Relaxed point defects in Sr5O4 (I4/m)

Each is one defect in a periodic cell, named by the atoms that it adds and removes. Nearby atoms may have rearranged, and its site needn't be the most stable one. Unless it was free, the lattice is the bulk crystal's, which may come from another functional.

One Sr vacancy (O24Sr29, charge -2), loosely relaxed in r2SCAN:
53
Lattice="0 -8.3241 -5.2346 -8.3241 0 -5.2346 8.3241 8.3241 -5.2346" pbc="T T T"
Sr 2.585 0.871 -13.116
Sr -1.575 -3.247 -10.462
O 0.809 -2.579 -10.461
Sr 3.181 -1.608 -10.488
O 5.502 -0.964 -10.485
O -2.538 -0.847 -10.468
Sr -0.019 -0.017 -10.472
O 2.44 0.765 -10.465
Sr 5.278 1.497 -10.476
Sr -3.247 1.58 -10.484
O -0.822 2.412 -10.476
Sr 1.605 3.172 -10.498
O 0.947 5.484 -10.481
Sr -6.809 -5.261 -10.446
O -6.661 -5.048 -7.884
O -1.671 -3.299 -7.867
Sr 5.756 -0.912 -7.917
Sr 2.618 0.896 -7.893
O 5.033 1.629 -7.876
O -3.297 1.672 -7.889
Sr -0.897 2.603 -7.906
Sr 7.428 2.58 -7.872
O 1.678 3.297 -7.853
Sr 4.166 4.184 -7.887
O -1.651 5.01 -7.876
Sr 0.888 5.736 -7.93
O 3.291 6.655 -7.905
O -3.283 -6.66 -7.814
Sr -0.881 -5.735 -7.782
O 1.658 -5.018 -7.843
Sr -4.16 -4.188 -7.821
Sr -7.419 -2.586 -7.841
Sr 0.905 -2.614 -7.807
O 3.303 -1.676 -7.831
O -5.024 -1.632 -7.845
Sr -2.608 -0.898 -7.82
Sr -5.751 0.905 -7.795
O 6.67 5.042 -7.837
O -2.434 -0.768 -5.251
Sr 0.024 0.009 -5.26
O -0.804 2.573 -5.253
Sr 1.581 3.244 -5.257
Sr 6.811 5.256 -5.273
O -0.943 -5.488 -5.233
Sr -1.594 -3.175 -5.224
O 0.832 -2.417 -5.237
Sr 3.253 -1.583 -5.238
Sr -5.278 -1.496 -5.243
O 2.543 0.843 -5.242
O -5.497 0.962 -5.23
Sr -3.177 1.602 -5.231
Sr -2.579 -0.878 -2.6
Sr 4.163 4.161 -2.629

One Sr vacancy (O24Sr29, charge -1, atomic moments summing to 0.2 μB), relaxed in r2SCAN:
53
Lattice="0 -8.3241 -5.2346 -8.3241 0 -5.2346 8.3241 8.3241 -5.2346" pbc="T T T"
Sr 2.601 0.878 -13.115
Sr -1.577 -3.25 -10.461
O 0.805 -2.555 -10.468
Sr 3.2 -1.602 -10.485
O 5.534 -0.958 -10.484
O -2.516 -0.845 -10.471
Sr -0.014 -0.024 -10.459
O 2.417 0.756 -10.476
Sr 5.281 1.495 -10.474
Sr -3.248 1.579 -10.479
O -0.824 2.396 -10.483
Sr 1.591 3.18 -10.488
O 0.937 5.514 -10.484
Sr -6.798 -5.25 -10.444
O -6.677 -5.05 -7.88
O -1.661 -3.303 -7.864
Sr 5.743 -0.91 -7.914
Sr 2.626 0.907 -7.903
O 5.041 1.619 -7.878
O -3.304 1.662 -7.884
Sr -0.91 2.618 -7.906
Sr 7.419 2.6 -7.872
Sr 4.169 4.186 -7.893
O -1.641 5.023 -7.874
Sr 0.89 5.72 -7.927
O 3.289 6.668 -7.901
O -3.282 -6.674 -7.812
Sr -0.884 -5.722 -7.793
O 1.647 -5.028 -7.838
Sr -4.162 -4.191 -7.837
Sr -7.413 -2.604 -7.847
Sr 0.916 -2.623 -7.815
O 3.31 -1.667 -7.83
O -5.034 -1.623 -7.834
Sr -2.619 -0.91 -7.818
Sr -5.738 0.906 -7.806
O 1.666 3.299 -7.848
O 6.683 5.045 -7.833
Sr 0.021 0.018 -5.259
O -0.798 2.551 -5.253
Sr 6.804 5.246 -5.269
O -0.931 -5.519 -5.235
Sr -1.584 -3.184 -5.224
O 0.831 -2.4 -5.238
Sr 3.255 -1.583 -5.233
Sr -5.276 -1.499 -5.238
O -2.411 -0.76 -5.245
O 2.523 0.841 -5.248
O -5.527 0.954 -5.234
Sr -3.193 1.598 -5.228
Sr 1.585 3.246 -5.25
Sr -2.594 -0.883 -2.605
Sr 4.164 4.159 -2.63

One O vacancy (O23Sr30, charge +1, atomic moments summing to 0.2 μB), relaxed in r2SCAN:
53
Lattice="0 -8.3241 -5.2346 -8.3241 0 -5.2346 8.3241 8.3241 -5.2346" pbc="T T T"
Sr 2.592 0.891 -13.064
Sr -6.766 -5.223 -10.47
Sr -1.57 -3.248 -10.483
O 0.835 -2.5 -10.482
Sr 3.28 -1.566 -10.487
O -2.511 -0.846 -10.471
O 5.835 -0.836 -10.483
Sr -0.002 0.009 -10.483
O 2.495 0.832 -10.465
Sr -3.24 1.595 -10.471
Sr 5.067 1.577 -10.475
O -0.844 2.515 -10.467
Sr 1.579 3.224 -10.45
Sr -1.599 5.058 -10.465
O 0.833 5.818 -10.46
Sr 0.947 -2.618 -7.967
O -3.323 -6.662 -7.869
O 1.639 -5.038 -7.868
Sr -4.183 -4.159 -7.892
O -1.682 -3.33 -7.874
O 3.338 -1.644 -7.869
Sr 5.747 -0.9 -7.869
Sr -5.737 0.886 -7.878
Sr 2.583 0.897 -7.856
O 4.996 1.656 -7.852
Sr -0.927 2.612 -7.863
Sr 7.411 2.585 -7.853
O 1.654 3.32 -7.857
Sr 0.915 5.737 -7.86
O 3.337 6.658 -7.853
Sr -0.924 -5.71 -7.845
O -6.678 -5.045 -7.847
Sr 4.136 -4.152 -7.828
O -4.978 -1.655 -7.838
Sr -2.56 -0.906 -7.831
O -3.325 1.666 -7.841
Sr 4.157 4.149 -7.839
O -1.673 5.007 -7.846
O 6.65 4.986 -7.846
Sr -7.382 -2.634 -7.737
Sr 1.597 3.262 -5.259
O -0.873 -5.805 -5.239
Sr -1.666 -3.259 -5.237
Sr -5.058 -1.564 -5.223
Sr 3.341 -1.49 -5.233
O -2.523 -0.813 -5.23
Sr -0.05 0.176 -5.236
O -5.8 0.829 -5.239
O 2.505 0.876 -5.24
Sr -3.284 1.57 -5.235
O -0.862 2.545 -5.242
Sr 8.3 8.283 -5.231
Sr -2.562 -0.916 -2.625

One interstitial Sr atom (O24Sr31, charge +2), loosely relaxed in r2SCAN:
55
Lattice="0 -8.3241 -5.2346 -8.3241 0 -5.2346 8.3241 8.3241 -5.2346" pbc="T T T"
Sr 2.62 0.95 -13.099
Sr -4.098 -4.129 -12.959
O -0.849 2.381 -10.675
Sr 0.041 -0.084 -10.631
O 0.842 5.881 -10.586
Sr 3.249 -1.61 -10.487
O 5.789 -0.875 -10.475
O -2.556 -0.785 -10.453
O 2.456 0.803 -10.491
Sr 5.041 1.547 -10.467
Sr 1.558 3.234 -10.541
Sr -6.724 -5.052 -10.419
O 0.767 -2.582 -10.398
Sr -1.83 -2.976 -10.012
Sr -1.239 2.269 -8.396
Sr 1.139 6.022 -8.26
O 1.692 3.414 -8.011
O -1.65 4.891 -8.001
O -6.665 -4.995 -7.855
Sr -7.424 -2.572 -7.861
O 3.302 -1.657 -7.851
Sr 5.731 -0.963 -7.905
Sr 2.508 0.911 -7.914
O 4.952 1.627 -7.914
Sr 7.42 2.567 -7.915
Sr 4.159 4.142 -7.895
O 6.66 4.998 -7.86
O 3.368 6.739 -7.887
O -3.308 -6.633 -7.831
Sr -0.921 -5.716 -7.755
Sr 0.933 -2.561 -7.778
O -4.967 -1.662 -7.835
O -3.398 1.601 -7.794
O 1.759 -4.979 -7.697
Sr -4.212 -4.163 -7.739
O -1.728 -3.282 -7.691
Sr -2.617 -0.828 -7.714
Sr -5.718 0.821 -7.701
Sr -0.024 4.046 -6.569
Sr 4.979 1.493 -5.465
Sr -0.024 -8.266 -5.301
Sr -4.948 -1.532 -5.298
Sr 6.722 5.087 -5.329
O -0.836 -5.819 -5.224
Sr -1.562 -3.242 -5.184
O 0.85 -2.487 -5.235
Sr 3.207 -1.556 -5.198
O -2.49 -0.783 -5.22
Sr 0.005 0.047 -5.193
O -5.807 0.83 -5.192
O 2.538 0.817 -5.236
Sr -3.184 1.661 -5.155
O -0.741 2.488 -5.023
Sr 1.93 3.064 -4.783
Sr -2.565 -0.887 -2.623

One interstitial O atom (O25Sr30, charge -2), relaxed in r2SCAN:
55
Lattice="0 -8.3241 -5.2346 -8.3241 0 -5.2346 8.3241 8.3241 -5.2346" pbc="T T T"
Sr 2.58 0.874 -13.089
O -2.526 -0.784 -10.457
O 5.84 -0.781 -10.509
O 2.554 0.862 -10.517
Sr -3.276 1.592 -10.488
Sr 5.05 1.584 -10.465
O -0.87 2.588 -10.517
Sr 1.61 3.255 -10.515
O 0.849 5.815 -10.503
Sr -1.52 -3.162 -10.447
Sr 3.244 -1.562 -10.441
Sr 0.012 0.082 -10.428
Sr -0.004 8.295 -10.444
O 0.91 -2.085 -10.145
O 2.056 3.249 -8.181
O -2.076 5.084 -8.18
O -6.633 -5.022 -7.905
Sr -4.128 -4.171 -7.888
Sr 4.077 -4.137 -7.894
Sr -2.59 -0.884 -7.85
Sr 5.73 -0.907 -7.871
Sr 2.595 0.915 -7.879
Sr 7.427 2.589 -7.861
Sr -1.018 2.674 -7.874
Sr 4.218 4.152 -7.897
O 6.727 5.022 -7.908
Sr 0.999 5.672 -7.871
O 3.374 6.703 -7.858
O -3.365 -6.68 -7.823
Sr -0.918 -5.768 -7.803
O 1.578 -5.033 -7.815
O -1.662 -3.316 -7.815
Sr -7.406 -2.611 -7.849
Sr 0.908 -2.561 -7.813
O -4.988 -1.668 -7.85
O 3.312 -1.635 -7.805
Sr -5.758 0.907 -7.847
O -3.376 1.609 -7.847
O 5.049 1.657 -7.848
O -0.011 4.171 -6.541
Sr 6.723 5.085 -5.283
O -0.835 -5.837 -5.183
Sr 1.576 -5.086 -5.224
Sr -1.566 -3.257 -5.244
O 0.883 -2.576 -5.193
Sr -5.053 -1.586 -5.243
Sr 3.278 -1.579 -5.236
O -2.546 -0.899 -5.243
Sr -0.004 -0.055 -5.182
O -5.851 0.803 -5.229
O 2.528 0.793 -5.225
Sr -3.251 1.55 -5.21
Sr 1.498 3.163 -5.223
O -0.936 2.098 -4.909
Sr -2.564 -0.896 -2.617

Sr in place of one O atom (O23Sr31, charge -2), loosely relaxed in r2SCAN:
54
Lattice="0 -8.3241 -5.2346 -8.3241 0 -5.2346 8.3241 8.3241 -5.2346" pbc="T T T"
Sr 2.603 0.902 -13.1
Sr -1.566 -3.239 -10.498
O 0.842 -2.472 -10.546
Sr 3.298 -1.563 -10.506
Sr -4.828 -1.447 -10.462
O -2.432 -0.755 -10.504
O 5.832 -0.838 -10.499
Sr 0.005 0.048 -10.52
O 2.494 0.833 -10.474
Sr -3.249 1.645 -10.48
Sr 5.044 1.566 -10.493
O -0.829 2.527 -10.463
Sr 1.586 3.231 -10.459
Sr -1.608 5.073 -10.464
O 0.838 5.774 -10.421
O 1.665 -5.071 -7.954
O -1.782 -3.336 -8
Sr 0.917 -2.576 -8.048
O 3.411 -1.604 -7.957
O -3.318 -6.674 -7.873
Sr -4.222 -4.103 -7.92
Sr 5.761 -0.878 -7.898
Sr -5.733 0.863 -7.907
O 5.012 1.668 -7.862
Sr -0.926 2.635 -7.892
Sr 7.462 2.657 -7.925
O 1.641 3.314 -7.869
Sr 0.918 5.737 -7.867
O 3.329 6.653 -7.855
Sr -0.91 -5.642 -7.794
O -6.651 -5.092 -7.765
Sr 4.075 -4.12 -7.838
O -4.903 -1.628 -7.775
Sr -2.504 -0.905 -7.799
Sr 2.581 0.861 -7.827
O -3.3 1.692 -7.849
Sr 4.156 4.148 -7.839
O -1.658 5.03 -7.84
Sr -7.404 -2.61 -7.676
O 6.535 4.963 -7.735
O -0.917 -5.992 -5.259
Sr 1.581 -5.192 -5.263
O 2.637 0.985 -5.254
O -0.896 2.613 -5.259
Sr 1.6 3.256 -5.255
Sr -0.009 -8.322 -5.238
Sr -1.783 -3.291 -5.246
Sr 0.883 -2.435 -5.243
Sr -5.036 -1.559 -5.233
O -2.628 -0.761 -5.229
Sr -0.096 0.22 -5.221
O -5.852 0.8 -5.239
Sr -3.27 1.61 -5.237
Sr -2.537 -0.918 -2.67

O in place of one Sr atom (O25Sr29, charge -2), loosely relaxed in r2SCAN:
54
Lattice="0 -8.3241 -5.2346 -8.3241 0 -5.2346 8.3241 8.3241 -5.2346" pbc="T T T"
Sr 2.502 0.789 -13.14
Sr -4.236 -4.257 -12.991
O -4.2 -4.2 -10.469
Sr -1.731 -3.377 -10.467
O 0.707 -2.66 -10.472
Sr 3.111 -1.705 -10.485
O 5.426 -1.045 -10.498
O -2.616 -0.95 -10.476
Sr -0.11 -0.124 -10.468
O 2.374 0.668 -10.47
Sr 5.198 1.415 -10.488
Sr -3.324 1.48 -10.475
O -0.895 2.329 -10.487
Sr 1.542 3.077 -10.508
O 0.865 5.392 -10.485
O -6.713 -5.111 -7.905
Sr -4.228 -4.274 -7.941
O -1.747 -3.398 -7.885
Sr 0.816 -2.7 -7.86
O -5.102 -1.739 -7.864
Sr 5.683 -0.994 -7.938
Sr 2.546 0.796 -7.887
O 4.964 1.543 -7.882
O -3.375 1.586 -7.868
Sr -0.967 2.512 -7.923
Sr 7.371 2.484 -7.907
Sr 4.096 4.088 -7.895
O -1.745 4.917 -7.857
Sr 0.798 5.637 -7.925
O 3.206 6.566 -7.912
O -3.35 -6.74 -7.832
Sr -0.931 -5.841 -7.76
O 1.599 -5.099 -7.817
Sr -7.509 -2.663 -7.821
O 3.232 -1.781 -7.817
Sr -2.689 -0.975 -7.812
Sr -5.833 0.803 -7.806
O 1.604 3.2 -7.845
O 6.589 4.95 -7.838
O 0.794 -2.562 -5.25
O -2.512 -0.842 -5.256
O -0.891 2.489 -5.263
Sr 6.723 5.157 -5.267
O -0.972 -5.584 -5.242
Sr 1.527 -5.248 -5.22
Sr -1.665 -3.277 -5.235
Sr 3.213 -1.761 -5.236
Sr -5.352 -1.581 -5.246
Sr -0.041 -0.084 -5.243
O 2.476 0.734 -5.249
O -5.576 0.892 -5.243
Sr -3.271 1.585 -5.229
Sr 1.494 3.151 -5.244
Sr -2.661 -0.961 -2.621
